Relaxed structures from a DFT study of H at the coincidence interface of Mo(110) with N-terminated wurtzite AlN(000-1)

They can include metastable forms and reference structures, such as a clean host or a free molecule. Learned potentials proposed many of the starting structures, and made any amorphous part.

A periodic cell (Al40HMo72N40), relaxed in r2SCAN with the first 32 atoms held:
153
Lattice="-2.7286 7.7175 0 -10.9142 0 0 -1.0442 -0.6612 23.7837" pbc="T T T"
N -10.884 4.419 20.343
N -5.427 4.419 20.343
N -8.123 -0.19 20.369
N -2.667 -0.19 20.369
N -10.875 1.337 20.422
N -5.418 1.337 20.422
N -8.164 2.907 20.392
N -2.707 2.907 20.392
N -13.583 5.993 20.377
N -8.126 5.993 20.377
Al -9.059 1.349 21.027
Al -3.602 1.349 21.027
Al -11.819 2.879 21.017
Al -6.362 2.879 21.017
Al -9.093 4.477 21.002
Al -3.636 4.477 21.002
Al -11.752 5.965 21.004
Al -6.295 5.965 21.004
Al -11.789 -0.212 21.061
Al -6.333 -0.212 21.061
Mo -10.664 1.088 23.52
Mo -5.207 1.088 23.52
Mo -7.94 1.014 23.633
Mo -2.483 1.014 23.633
Mo -8.805 3.602 23.628
Mo -3.348 3.602 23.628
Mo -9.786 6.134 23.608
Mo -4.329 6.134 23.608
Mo -11.526 3.683 23.651
Mo -6.069 3.683 23.651
Mo -12.526 6.201 23.652
Mo -7.07 6.201 23.652
Mo -10.526 0.44 2.017
Mo -7.809 0.433 1.995
Mo -5.07 0.439 2.017
Mo -2.352 0.433 1.995
Mo -11.417 2.993 2.006
Mo -8.708 2.989 2.014
Mo -5.961 2.992 2.006
Mo -3.251 2.989 2.013
Mo -12.349 5.567 2.028
Mo -9.605 5.583 2.036
Mo -6.893 5.566 2.027
Mo -4.148 5.582 2.035
Mo -9.609 1.713 4.235
Mo -6.887 1.718 4.247
Mo -4.153 1.713 4.234
Mo -1.43 1.718 4.246
Mo -7.795 4.288 4.244
Mo -2.338 4.288 4.241
Mo -11.435 6.863 4.247
Mo -8.709 6.866 4.237
Mo -5.979 6.863 4.246
Mo -3.251 6.867 4.239
Mo -10.521 4.285 4.25
Mo -5.063 4.285 4.251
Mo -11.435 3.008 6.449
Mo -10.524 0.433 6.477
Mo -7.791 0.431 6.473
Mo -5.069 0.435 6.48
Mo -2.336 0.432 6.468
Mo -8.704 3.005 6.482
Mo -5.979 3.005 6.452
Mo -3.246 3.008 6.482
Mo -12.34 5.573 6.466
Mo -9.615 5.576 6.481
Mo -6.882 5.574 6.465
Mo -4.159 5.573 6.476
Mo -9.646 1.723 8.678
Mo -6.913 1.708 8.723
Mo -4.179 1.723 8.679
Mo -1.457 1.718 8.716
Mo -10.519 4.309 8.691
Mo -7.786 4.292 8.681
Mo -5.059 4.308 8.696
Mo -2.334 4.287 8.685
Mo -11.407 6.88 8.721
Mo -8.68 6.851 8.707
Mo -5.943 6.897 8.702
Mo -3.224 6.854 8.699
Mo -10.585 0.408 10.877
Mo -5.11 0.394 10.899
Mo -7.744 0.467 10.864
Mo -2.291 0.477 10.856
Mo -8.913 2.938 10.889
Mo -11.546 3.004 10.913
Mo -6.046 2.966 10.883
Mo -3.382 2.991 10.909
Mo -9.573 5.51 10.9
Mo -4.086 5.506 10.894
Mo -12.192 5.611 10.884
Mo -6.702 5.69 10.872
H -7.44 4.048 11.332
N -6.366 -0.179 12.821
N -0.914 -0.177 12.814
N -9.034 1.338 12.761
N -3.576 1.338 12.764
N -9.112 4.416 12.901
N -3.625 4.408 12.87
N -11.785 2.898 13.03
N -6.378 5.946 13.025
N -11.837 5.953 13.013
N -6.299 2.876 13.05
Al -8.17 -0.218 13.503
Al -2.715 -0.223 13.5
Al -5.406 1.349 13.508
Al -10.872 1.358 13.489
Al -8.107 2.891 13.522
Al -2.662 2.886 13.539
Al -10.891 4.431 13.544
Al -5.422 4.42 13.53
Al -13.634 5.97 13.486
Al -8.178 5.963 13.492
N -8.143 -0.184 15.387
N -2.684 -0.183 15.387
N -10.854 1.331 15.38
N -5.393 1.323 15.395
N -8.154 2.885 15.404
N -2.7 2.884 15.412
N -10.873 4.433 15.438
N -5.407 4.433 15.431
N -13.628 5.981 15.384
N -8.17 5.979 15.39
Al -6.339 -0.199 16.002
Al -0.881 -0.195 15.996
Al -9.066 1.347 16.012
Al -3.609 1.342 16.021
Al -11.791 2.879 15.993
Al -6.33 2.878 15.986
Al -9.071 4.435 16.007
Al -3.614 4.438 16.012
Al -11.808 5.981 15.98
Al -6.347 5.979 15.975
N -11.799 -0.191 17.881
N -6.343 -0.192 17.885
N -9.08 1.35 17.9
N -3.621 1.349 17.905
N -11.808 2.873 17.889
N -6.35 2.874 17.885
N -9.068 4.44 17.892
N -3.61 4.441 17.894
N -11.805 5.987 17.872
N -6.346 5.986 17.87
Al -8.145 -0.195 18.487
Al -2.687 -0.196 18.486
Al -10.882 1.34 18.51
Al -5.426 1.34 18.509
Al -8.157 2.897 18.496
Al -2.7 2.897 18.498
Al -10.887 4.431 18.462
Al -5.431 4.431 18.462
Al -13.603 5.988 18.488
Al -8.145 5.986 18.487

A periodic cell (Al40HMo72N40), relaxed in r2SCAN with the first 32 atoms held:
153
Lattice="-2.7286 7.7175 0 -10.9142 0 0 -1.0442 -0.6612 23.7837" pbc="T T T"
N -10.884 4.419 20.343
N -5.427 4.419 20.343
N -8.123 -0.19 20.369
N -2.667 -0.19 20.369
N -10.875 1.337 20.422
N -5.418 1.337 20.422
N -8.164 2.907 20.392
N -2.707 2.907 20.392
N -13.583 5.993 20.377
N -8.126 5.993 20.377
Al -9.059 1.349 21.027
Al -3.602 1.349 21.027
Al -11.819 2.879 21.017
Al -6.362 2.879 21.017
Al -9.093 4.477 21.002
Al -3.636 4.477 21.002
Al -11.752 5.965 21.004
Al -6.295 5.965 21.004
Al -11.789 -0.212 21.061
Al -6.333 -0.212 21.061
Mo -10.664 1.088 23.52
Mo -5.207 1.088 23.52
Mo -7.94 1.014 23.633
Mo -2.483 1.014 23.633
Mo -8.805 3.602 23.628
Mo -3.348 3.602 23.628
Mo -9.786 6.134 23.608
Mo -4.329 6.134 23.608
Mo -11.526 3.683 23.651
Mo -6.069 3.683 23.651
Mo -12.526 6.201 23.652
Mo -7.07 6.201 23.652
Mo -10.526 0.44 2.017
Mo -7.809 0.434 1.995
Mo -5.068 0.441 2.017
Mo -2.351 0.434 1.995
Mo -11.418 2.993 2.006
Mo -8.707 2.99 2.013
Mo -5.959 2.994 2.006
Mo -3.25 2.99 2.014
Mo -12.349 5.567 2.027
Mo -9.605 5.583 2.035
Mo -6.892 5.568 2.027
Mo -4.148 5.584 2.035
Mo -9.609 1.714 4.234
Mo -6.886 1.72 4.246
Mo -4.15 1.714 4.235
Mo -1.428 1.72 4.247
Mo -7.794 4.29 4.241
Mo -2.337 4.29 4.243
Mo -11.435 6.865 4.246
Mo -8.707 6.868 4.238
Mo -5.976 6.864 4.247
Mo -3.251 6.868 4.237
Mo -10.518 4.287 4.25
Mo -5.062 4.287 4.25
Mo -5.977 3.01 6.449
Mo -10.524 0.437 6.48
Mo -7.791 0.434 6.468
Mo -5.065 0.435 6.477
Mo -2.332 0.433 6.473
Mo -11.435 3.007 6.452
Mo -8.701 3.01 6.482
Mo -3.245 3.007 6.482
Mo -12.337 5.577 6.464
Mo -9.614 5.575 6.475
Mo -6.881 5.575 6.465
Mo -4.156 5.578 6.481
Mo -9.634 1.725 8.679
Mo -6.912 1.72 8.717
Mo -4.187 1.725 8.678
Mo -1.454 1.71 8.723
Mo -10.514 4.31 8.696
Mo -7.789 4.289 8.685
Mo -5.06 4.311 8.69
Mo -2.327 4.294 8.681
Mo -11.398 6.899 8.702
Mo -8.679 6.856 8.699
Mo -5.949 6.882 8.72
Mo -3.22 6.853 8.707
Mo -10.565 0.396 10.899
Mo -5.125 0.411 10.877
Mo -7.746 0.48 10.857
Mo -2.285 0.47 10.864
Mo -3.454 2.941 10.888
Mo -11.502 2.968 10.883
Mo -8.838 2.993 10.909
Mo -6.087 3.006 10.913
Mo -9.542 5.509 10.894
Mo -4.115 5.513 10.9
Mo -6.732 5.613 10.884
Mo -12.156 5.692 10.872
H -12.896 4.051 11.332
N -6.37 -0.178 12.813
N -0.908 -0.179 12.82
N -9.032 1.338 12.764
N -3.577 1.338 12.761
N -9.081 4.408 12.869
N -3.654 4.416 12.9
N -11.756 2.876 13.05
N -6.327 2.898 13.029
N -11.834 5.946 13.025
N -6.379 5.953 13.013
Al -8.171 -0.223 13.5
Al -2.712 -0.218 13.503
Al -10.862 1.349 13.507
Al -5.414 1.358 13.489
Al -8.118 2.885 13.539
Al -2.649 2.891 13.522
Al -10.879 4.42 13.53
Al -5.433 4.431 13.544
Al -13.634 5.963 13.492
Al -8.176 5.97 13.486
N -8.141 -0.183 15.387
N -2.686 -0.184 15.387
N -10.85 1.323 15.395
N -5.397 1.331 15.38
N -8.156 2.884 15.412
N -2.696 2.885 15.404
N -10.863 4.433 15.43
N -5.415 4.433 15.438
N -13.627 5.979 15.389
N -8.17 5.981 15.384
Al -6.338 -0.195 15.996
Al -0.881 -0.199 16.001
Al -9.065 1.342 16.021
Al -3.609 1.347 16.012
Al -11.787 2.878 15.986
Al -6.333 2.879 15.993
Al -9.07 4.438 16.012
Al -3.613 4.435 16.007
Al -11.804 5.979 15.975
Al -6.35 5.981 15.98
N -11.8 -0.192 17.885
N -6.341 -0.191 17.881
N -9.078 1.349 17.905
N -3.622 1.35 17.899
N -11.807 2.874 17.885
N -6.35 2.873 17.889
N -9.067 4.441 17.894
N -3.611 4.44 17.892
N -11.803 5.986 17.87
N -6.347 5.987 17.872
Al -8.144 -0.196 18.486
Al -2.688 -0.195 18.486
Al -10.883 1.34 18.509
Al -5.425 1.34 18.51
Al -8.157 2.897 18.498
Al -2.7 2.897 18.496
Al -10.887 4.431 18.462
Al -5.429 4.431 18.462
Al -13.602 5.986 18.487
Al -8.145 5.988 18.488

A periodic cell (Al40HMo72N40), relaxed in r2SCAN with the first 32 atoms held:
153
Lattice="-2.7286 7.7175 0 -10.9142 0 0 -1.0442 -0.6612 23.7837" pbc="T T T"
N -10.884 4.419 20.343
N -5.427 4.419 20.343
N -8.123 -0.19 20.369
N -2.667 -0.19 20.369
N -10.875 1.337 20.422
N -5.418 1.337 20.422
N -8.164 2.907 20.392
N -2.707 2.907 20.392
N -13.583 5.993 20.377
N -8.126 5.993 20.377
Al -9.059 1.349 21.027
Al -3.602 1.349 21.027
Al -11.819 2.879 21.017
Al -6.362 2.879 21.017
Al -9.093 4.477 21.002
Al -3.636 4.477 21.002
Al -11.752 5.965 21.004
Al -6.295 5.965 21.004
Al -11.789 -0.212 21.061
Al -6.333 -0.212 21.061
Mo -10.664 1.088 23.52
Mo -5.207 1.088 23.52
Mo -7.94 1.014 23.633
Mo -2.483 1.014 23.633
Mo -8.805 3.602 23.628
Mo -3.348 3.602 23.628
Mo -9.786 6.134 23.608
Mo -4.329 6.134 23.608
Mo -11.526 3.683 23.651
Mo -6.069 3.683 23.651
Mo -12.526 6.201 23.652
Mo -7.07 6.201 23.652
Mo -10.522 0.443 2.016
Mo -7.805 0.434 1.995
Mo -5.065 0.443 2.016
Mo -2.348 0.435 1.995
Mo -11.415 2.997 2.005
Mo -8.704 2.99 2.014
Mo -5.957 2.996 2.006
Mo -3.246 2.991 2.014
Mo -12.346 5.57 2.027
Mo -9.601 5.586 2.035
Mo -6.89 5.57 2.026
Mo -4.144 5.586 2.035
Mo -9.604 1.717 4.232
Mo -6.881 1.721 4.248
Mo -4.146 1.716 4.233
Mo -1.423 1.722 4.247
Mo -7.788 4.292 4.242
Mo -5.056 4.288 4.248
Mo -2.331 4.292 4.243
Mo -11.43 6.867 4.245
Mo -8.702 6.87 4.239
Mo -5.972 6.867 4.246
Mo -3.245 6.87 4.239
Mo -10.514 4.289 4.25
Mo -5.965 3.011 6.448
Mo -10.511 0.438 6.48
Mo -7.786 0.441 6.471
Mo -5.056 0.439 6.479
Mo -2.328 0.439 6.468
Mo -11.425 3.01 6.451
Mo -8.696 3.012 6.485
Mo -3.236 3.014 6.483
Mo -12.329 5.579 6.467
Mo -9.607 5.584 6.474
Mo -6.87 5.575 6.462
Mo -4.149 5.581 6.477
Mo -9.626 1.732 8.689
Mo -6.9 1.719 8.719
Mo -4.171 1.733 8.686
Mo -1.448 1.708 8.709
Mo -10.508 4.309 8.696
Mo -7.776 4.289 8.671
Mo -5.048 4.315 8.698
Mo -2.322 4.294 8.688
Mo -11.393 6.889 8.725
Mo -8.662 6.861 8.683
Mo -5.936 6.882 8.719
Mo -3.219 6.864 8.691
Mo -10.546 0.425 10.901
Mo -5.086 0.408 10.873
Mo -7.741 0.471 10.859
Mo -2.286 0.471 10.855
Mo -11.558 2.932 10.889
Mo -8.795 2.986 10.894
Mo -6.078 3.01 10.903
Mo -3.37 3.007 10.893
Mo -4.074 5.521 10.914
Mo -9.429 5.565 10.882
Mo -6.735 5.619 10.891
Mo -12.251 5.675 10.857
H -10.91 4.561 11.399
N -6.377 -0.188 12.811
N -0.92 -0.176 12.817
N -9.04 1.342 12.755
N -3.585 1.336 12.753
N -9.079 4.41 12.896
N -3.634 4.408 12.881
N -11.78 2.894 13.037
N -6.324 2.894 13.027
N -6.373 5.948 13.011
N -11.858 5.965 13.043
Al -8.181 -0.22 13.503
Al -2.718 -0.217 13.5
Al -10.878 1.358 13.5
Al -5.421 1.351 13.483
Al -8.117 2.89 13.538
Al -2.659 2.888 13.531
Al -10.888 4.439 13.535
Al -5.425 4.424 13.534
Al -13.64 5.97 13.498
Al -8.172 5.965 13.495
N -8.144 -0.18 15.389
N -2.691 -0.182 15.386
N -10.856 1.329 15.388
N -5.401 1.33 15.377
N -8.157 2.883 15.412
N -2.702 2.885 15.408
N -10.87 4.435 15.434
N -5.414 4.433 15.431
N -13.638 5.981 15.396
N -8.169 5.983 15.39
Al -6.341 -0.194 15.997
Al -0.887 -0.195 16.001
Al -9.069 1.345 16.02
Al -3.615 1.345 16.014
Al -11.792 2.882 15.989
Al -6.334 2.878 15.99
Al -9.073 4.438 16.009
Al -3.617 4.436 16.013
Al -11.811 5.982 15.974
Al -6.349 5.981 15.979
N -11.803 -0.189 17.885
N -6.344 -0.19 17.883
N -3.625 1.349 17.9
N -9.082 1.35 17.904
N -11.81 2.875 17.887
N -6.352 2.874 17.887
N -9.069 4.441 17.893
N -3.613 4.44 17.895
N -11.806 5.987 17.869
N -6.347 5.986 17.871
Al -8.146 -0.195 18.486
Al -2.69 -0.195 18.487
Al -10.885 1.341 18.51
Al -5.428 1.34 18.51
Al -8.159 2.898 18.497
Al -2.702 2.897 18.497
Al -10.889 4.433 18.462
Al -5.431 4.431 18.463
Al -13.604 5.988 18.487
Al -8.146 5.988 18.488

A periodic cell (Al40HMo72N40), relaxed in r2SCAN with the first 32 atoms held:
153
Lattice="-2.7286 7.7175 0 -10.9142 0 0 -1.0442 -0.6612 23.7837" pbc="T T T"
N -10.884 4.419 20.343
N -5.427 4.419 20.343
N -8.123 -0.19 20.369
N -2.667 -0.19 20.369
N -10.875 1.337 20.422
N -5.418 1.337 20.422
N -8.164 2.907 20.392
N -2.707 2.907 20.392
N -13.583 5.993 20.377
N -8.126 5.993 20.377
Al -9.059 1.349 21.027
Al -3.602 1.349 21.027
Al -11.819 2.879 21.017
Al -6.362 2.879 21.017
Al -9.093 4.477 21.002
Al -3.636 4.477 21.002
Al -11.752 5.965 21.004
Al -6.295 5.965 21.004
Al -11.789 -0.212 21.061
Al -6.333 -0.212 21.061
Mo -10.664 1.088 23.52
Mo -5.207 1.088 23.52
Mo -7.94 1.014 23.633
Mo -2.483 1.014 23.633
Mo -8.805 3.602 23.628
Mo -3.348 3.602 23.628
Mo -9.786 6.134 23.608
Mo -4.329 6.134 23.608
Mo -11.526 3.683 23.651
Mo -6.069 3.683 23.651
Mo -12.526 6.201 23.652
Mo -7.07 6.201 23.652
Mo -10.529 0.432 2.014
Mo -7.812 0.425 1.993
Mo -5.073 0.432 2.016
Mo -2.354 0.426 1.995
Mo -11.421 2.986 2.005
Mo -8.71 2.982 2.014
Mo -5.964 2.986 2.005
Mo -3.253 2.982 2.013
Mo -12.353 5.56 2.026
Mo -9.608 5.576 2.034
Mo -6.894 5.561 2.026
Mo -4.151 5.576 2.034
Mo -9.615 1.7 4.233
Mo -6.89 1.706 4.247
Mo -4.155 1.701 4.231
Mo -1.434 1.706 4.245
Mo -10.524 4.274 4.248
Mo -7.8 4.275 4.24
Mo -5.067 4.274 4.249
Mo -2.341 4.277 4.239
Mo -11.44 6.853 4.244
Mo -8.712 6.855 4.236
Mo -5.985 6.852 4.243
Mo -3.255 6.854 4.237
Mo -11.441 2.988 6.447
Mo -5.985 2.986 6.445
Mo -10.53 0.419 6.476
Mo -7.8 0.414 6.469
Mo -5.072 0.417 6.476
Mo -2.342 0.416 6.473
Mo -8.706 2.988 6.477
Mo -3.251 2.989 6.478
Mo -12.344 5.554 6.466
Mo -9.621 5.559 6.471
Mo -6.888 5.559 6.464
Mo -4.169 5.558 6.468
Mo -9.652 1.706 8.684
Mo -6.925 1.694 8.72
Mo -4.188 1.702 8.684
Mo -1.469 1.695 8.715
Mo -10.508 4.278 8.677
Mo -7.796 4.268 8.681
Mo -5.078 4.278 8.678
Mo -2.337 4.267 8.677
Mo -8.686 6.834 8.698
Mo -3.236 6.831 8.688
Mo -11.404 6.862 8.711
Mo -5.963 6.864 8.717
Mo -10.604 0.443 10.843
Mo -4.18 5.403 10.842
Mo -5.141 0.396 10.884
Mo -7.737 0.45 10.86
Mo -2.288 0.459 10.877
Mo -3.381 2.937 10.887
Mo -11.548 2.995 10.924
Mo -8.864 2.952 10.902
Mo -6.094 2.988 10.903
Mo -12.093 5.55 10.854
Mo -9.529 5.486 10.909
Mo -6.745 5.599 10.889
H -13.602 6.37 11.364
N -6.362 -0.175 12.824
N -9.027 1.352 12.769
N -3.582 1.352 12.752
N -0.925 -0.118 12.905
N -9.071 4.421 12.871
N -3.634 4.427 12.877
N -11.77 2.916 13.032
N -6.313 2.903 13.025
N -11.823 5.96 13.026
N -6.377 5.965 13.014
Al -8.17 -0.208 13.508
Al -2.715 -0.2 13.523
Al -10.863 1.378 13.511
Al -5.41 1.365 13.494
Al -8.104 2.896 13.53
Al -2.656 2.909 13.527
Al -10.871 4.447 13.535
Al -5.42 4.44 13.531
Al -13.634 5.995 13.48
Al -8.169 5.979 13.504
N -8.14 -0.17 15.392
N -2.694 -0.172 15.404
N -5.395 1.341 15.384
N -10.846 1.351 15.4
N -8.149 2.897 15.408
N -2.695 2.895 15.405
N -10.86 4.444 15.433
N -5.409 4.444 15.43
N -13.624 5.991 15.387
N -8.168 5.989 15.394
Al -6.337 -0.185 16.001
Al -0.879 -0.183 15.992
Al -9.062 1.358 16.021
Al -3.61 1.358 16.021
Al -11.787 2.893 15.994
Al -6.329 2.891 15.99
Al -9.067 4.445 16.015
Al -3.61 4.45 16.007
Al -11.804 5.99 15.975
Al -6.346 5.988 15.985
N -11.798 -0.184 17.882
N -6.34 -0.185 17.885
N -9.076 1.356 17.906
N -3.622 1.358 17.905
N -11.808 2.882 17.89
N -6.349 2.88 17.887
N -9.066 4.446 17.896
N -3.61 4.447 17.892
N -11.802 5.993 17.87
N -6.345 5.991 17.876
Al -8.143 -0.19 18.486
Al -2.686 -0.189 18.485
Al -10.882 1.346 18.508
Al -5.425 1.346 18.511
Al -8.155 2.902 18.499
Al -2.7 2.904 18.498
Al -10.887 4.438 18.463
Al -5.428 4.436 18.463
Al -13.601 5.994 18.486
Al -8.144 5.993 18.489

A periodic cell (Al40HMo72N40), relaxed in r2SCAN with the first 32 atoms held:
153
Lattice="-2.7286 7.7175 0 -10.9142 0 0 -1.0442 -0.6612 23.7837" pbc="T T T"
N -10.884 4.419 20.343
N -5.427 4.419 20.343
N -8.123 -0.19 20.369
N -2.667 -0.19 20.369
N -10.875 1.337 20.422
N -5.418 1.337 20.422
N -8.164 2.907 20.392
N -2.707 2.907 20.392
N -13.583 5.993 20.377
N -8.126 5.993 20.377
Al -9.059 1.349 21.027
Al -3.602 1.349 21.027
Al -11.819 2.879 21.017
Al -6.362 2.879 21.017
Al -9.093 4.477 21.002
Al -3.636 4.477 21.002
Al -11.752 5.965 21.004
Al -6.295 5.965 21.004
Al -11.789 -0.212 21.061
Al -6.333 -0.212 21.061
Mo -10.664 1.088 23.52
Mo -5.207 1.088 23.52
Mo -7.94 1.014 23.633
Mo -2.483 1.014 23.633
Mo -8.805 3.602 23.628
Mo -3.348 3.602 23.628
Mo -9.786 6.134 23.608
Mo -4.329 6.134 23.608
Mo -11.526 3.683 23.651
Mo -6.069 3.683 23.651
Mo -12.526 6.201 23.652
Mo -7.07 6.201 23.652
Mo -10.531 0.437 2.015
Mo -7.814 0.43 1.994
Mo -5.076 0.437 2.014
Mo -2.358 0.43 1.993
Mo -11.423 2.99 2.004
Mo -8.713 2.986 2.013
Mo -5.966 2.99 2.004
Mo -3.256 2.988 2.014
Mo -12.354 5.565 2.025
Mo -9.61 5.58 2.035
Mo -6.897 5.565 2.027
Mo -4.153 5.581 2.033
Mo -9.618 1.709 4.23
Mo -6.895 1.714 4.246
Mo -4.162 1.71 4.231
Mo -1.439 1.715 4.243
Mo -10.528 4.283 4.249
Mo -7.804 4.283 4.242
Mo -2.346 4.284 4.237
Mo -11.445 6.86 4.245
Mo -8.717 6.862 4.236
Mo -5.99 6.861 4.241
Mo -3.26 6.863 4.234
Mo -5.073 4.284 4.25
Mo -11.447 3.001 6.446
Mo -5.991 3 6.447
Mo -10.538 0.432 6.472
Mo -7.802 0.427 6.464
Mo -5.081 0.428 6.478
Mo -2.352 0.428 6.465
Mo -8.715 3.001 6.482
Mo -3.263 3.003 6.472
Mo -12.353 5.567 6.464
Mo -9.629 5.57 6.477
Mo -6.898 5.567 6.464
Mo -4.175 5.568 6.466
Mo -9.653 1.717 8.675
Mo -6.925 1.71 8.717
Mo -4.202 1.718 8.683
Mo -1.493 1.716 8.692
Mo -10.527 4.293 8.696
Mo -7.804 4.276 8.683
Mo -5.07 4.3 8.689
Mo -2.343 4.282 8.68
Mo -8.701 6.844 8.705
Mo -3.251 6.848 8.685
Mo -11.415 6.871 8.702
Mo -5.974 6.871 8.713
Mo -10.719 0.407 10.788
Mo -5.14 0.382 10.877
Mo -7.723 0.511 10.879
Mo -2.341 0.466 10.859
Mo -11.541 2.975 10.914
Mo -8.877 2.965 10.921
Mo -6.081 3.013 10.899
Mo -3.383 2.993 10.897
Mo -9.541 5.473 10.892
Mo -4.109 5.497 10.895
Mo -12.216 5.563 10.863
Mo -6.746 5.595 10.887
H -11.904 7.254 11.367
N -6.359 -0.168 12.827
N -0.895 -0.177 12.824
N -3.567 1.344 12.756
N -8.98 1.387 12.85
N -9.066 4.412 12.881
N -3.617 4.411 12.871
N -11.756 2.885 13.025
N -6.298 2.911 13.025
N -6.365 5.959 13.008
N -11.816 5.92 13.065
Al -8.162 -0.217 13.52
Al -2.695 -0.212 13.507
Al -10.828 1.351 13.486
Al -5.402 1.367 13.491
Al -2.637 2.891 13.527
Al -10.859 4.416 13.547
Al -5.406 4.438 13.533
Al -13.614 5.966 13.492
Al -8.166 5.978 13.489
Al -8.082 2.907 13.562
N -8.13 -0.183 15.403
N -2.676 -0.178 15.389
N -10.84 1.33 15.385
N -5.385 1.338 15.384
N -8.132 2.9 15.434
N -2.684 2.888 15.404
N -10.848 4.425 15.444
N -5.396 4.441 15.431
N -13.62 5.981 15.392
N -8.158 5.987 15.388
Al -6.327 -0.19 16
Al -0.869 -0.192 15.997
Al -3.599 1.35 16.015
Al -9.053 1.351 16.016
Al -11.775 2.876 15.993
Al -6.315 2.888 16
Al -9.055 4.444 16.022
Al -3.6 4.44 16.011
Al -11.794 5.977 15.974
Al -6.337 5.985 15.979
N -11.793 -0.189 17.884
N -6.333 -0.187 17.885
N -9.073 1.353 17.904
N -3.615 1.352 17.901
N -11.802 2.874 17.89
N -6.339 2.877 17.893
N -9.06 4.446 17.902
N -3.604 4.441 17.895
N -11.797 5.986 17.871
N -6.339 5.989 17.872
Al -8.139 -0.194 18.484
Al -2.68 -0.193 18.486
Al -10.876 1.341 18.51
Al -5.418 1.343 18.511
Al -8.15 2.899 18.497
Al -2.694 2.898 18.498
Al -10.882 4.433 18.462
Al -5.422 4.434 18.465
Al -13.595 5.989 18.486
Al -8.138 5.991 18.49

A periodic cell (Al40HMo71N40), relaxed in r2SCAN with the first 32 atoms held:
152
Lattice="-2.7286 7.7175 0 -10.9142 0 0 -1.0442 -0.6612 23.7837" pbc="T T T"
N -10.884 4.419 20.343
N -5.427 4.419 20.343
N -8.123 -0.19 20.369
N -2.667 -0.19 20.369
N -10.875 1.337 20.422
N -5.418 1.337 20.422
N -8.164 2.907 20.392
N -2.707 2.907 20.392
N -13.583 5.993 20.377
N -8.126 5.993 20.377
Al -9.059 1.349 21.027
Al -3.602 1.349 21.027
Al -11.819 2.879 21.017
Al -6.362 2.879 21.017
Al -9.093 4.477 21.002
Al -3.636 4.477 21.002
Al -11.752 5.965 21.004
Al -6.295 5.965 21.004
Al -11.789 -0.212 21.061
Al -6.333 -0.212 21.061
Mo -10.664 1.088 23.52
Mo -5.207 1.088 23.52
Mo -7.94 1.014 23.633
Mo -2.483 1.014 23.633
Mo -8.805 3.602 23.628
Mo -3.348 3.602 23.628
Mo -9.786 6.134 23.608
Mo -4.329 6.134 23.608
Mo -11.526 3.683 23.651
Mo -6.069 3.683 23.651
Mo -12.526 6.201 23.652
Mo -7.07 6.201 23.652
Mo -7.806 0.444 2.001
Mo -2.351 0.447 2.003
Mo -10.523 0.451 2.021
Mo -5.066 0.452 2.025
Mo -11.415 3.006 2.011
Mo -8.704 2.999 2.019
Mo -5.959 3.006 2.015
Mo -3.25 2.999 2.018
Mo -12.351 5.578 2.032
Mo -9.603 5.597 2.038
Mo -6.891 5.58 2.037
Mo -4.147 5.597 2.041
Mo -9.609 1.733 4.242
Mo -2.335 4.31 4.25
Mo -3.252 6.886 4.247
Mo -6.883 1.739 4.258
Mo -4.153 1.731 4.253
Mo -1.433 1.736 4.258
Mo -10.52 4.303 4.253
Mo -7.799 4.313 4.258
Mo -5.055 4.303 4.267
Mo -11.429 6.883 4.26
Mo -8.706 6.889 4.256
Mo -5.978 6.881 4.261
Mo -10.517 0.462 6.493
Mo -7.794 0.465 6.485
Mo -5.059 0.464 6.505
Mo -2.331 0.458 6.493
Mo -11.43 3.041 6.46
Mo -8.701 3.044 6.49
Mo -5.982 3.039 6.47
Mo -3.243 3.02 6.515
Mo -12.338 5.598 6.471
Mo -9.611 5.621 6.506
Mo -6.878 5.609 6.481
Mo -4.156 5.602 6.497
Mo -1.441 1.731 8.749
Mo -9.642 1.767 8.681
Mo -6.914 1.77 8.726
Mo -4.193 1.76 8.74
Mo -10.524 4.338 8.69
Mo -7.82 4.337 8.702
Mo -5.041 4.344 8.697
Mo -2.325 4.315 8.695
Mo -8.665 6.883 8.75
Mo -3.206 6.878 8.707
Mo -11.395 6.918 8.754
Mo -5.943 6.914 8.765
H -5.939 0.713 10.008
Mo -10.509 0.435 10.899
Mo -7.76 0.523 10.86
Mo -2.256 0.523 10.857
Mo -11.503 3.032 10.904
Mo -3.379 2.98 10.911
Mo -8.866 3.077 10.891
Mo -6.11 3.152 10.883
Mo -12.194 5.645 10.892
Mo -6.71 5.572 10.917
Mo -4.03 5.55 10.921
Mo -9.509 5.655 11
N -9.043 1.291 12.75
N -3.527 1.364 12.735
N -6.431 -0.304 12.758
N -0.903 -0.205 12.797
N -9.075 4.369 12.88
N -3.62 4.396 12.88
N -6.297 2.834 12.97
N -11.77 2.883 13.025
N -11.836 5.907 13.016
N -6.38 5.948 12.985
Al -5.382 1.242 13.333
Al -8.179 -0.268 13.502
Al -2.711 -0.212 13.476
Al -10.875 1.337 13.49
Al -8.098 2.835 13.509
Al -2.648 2.873 13.543
Al -10.871 4.401 13.544
Al -5.417 4.394 13.508
Al -13.627 5.945 13.495
Al -8.177 5.938 13.5
N -5.395 1.288 15.298
N -8.147 -0.206 15.386
N -2.682 -0.203 15.366
N -10.854 1.314 15.378
N -8.146 2.856 15.386
N -2.692 2.872 15.415
N -10.859 4.414 15.436
N -5.409 4.409 15.405
N -13.624 5.965 15.389
N -8.161 5.952 15.384
Al -6.333 -0.212 15.974
Al -0.883 -0.211 15.993
Al -9.064 1.323 16.009
Al -3.621 1.323 15.985
Al -6.317 2.838 15.951
Al -11.787 2.863 15.995
Al -9.059 4.41 16.005
Al -3.613 4.42 16.004
Al -11.802 5.961 15.982
Al -6.34 5.959 15.967
N -11.8 -0.2 17.879
N -6.339 -0.201 17.867
N -9.078 1.339 17.896
N -3.626 1.337 17.882
N -11.806 2.863 17.889
N -6.344 2.857 17.863
N -9.062 4.426 17.889
N -3.612 4.431 17.888
N -11.802 5.974 17.873
N -6.342 5.973 17.862
Al -8.141 -0.205 18.482
Al -2.689 -0.204 18.481
Al -10.881 1.331 18.509
Al -5.424 1.328 18.504
Al -8.15 2.884 18.492
Al -2.703 2.885 18.491
Al -10.883 4.421 18.463
Al -5.43 4.417 18.457
Al -13.603 5.978 18.486
Al -8.142 5.978 18.481
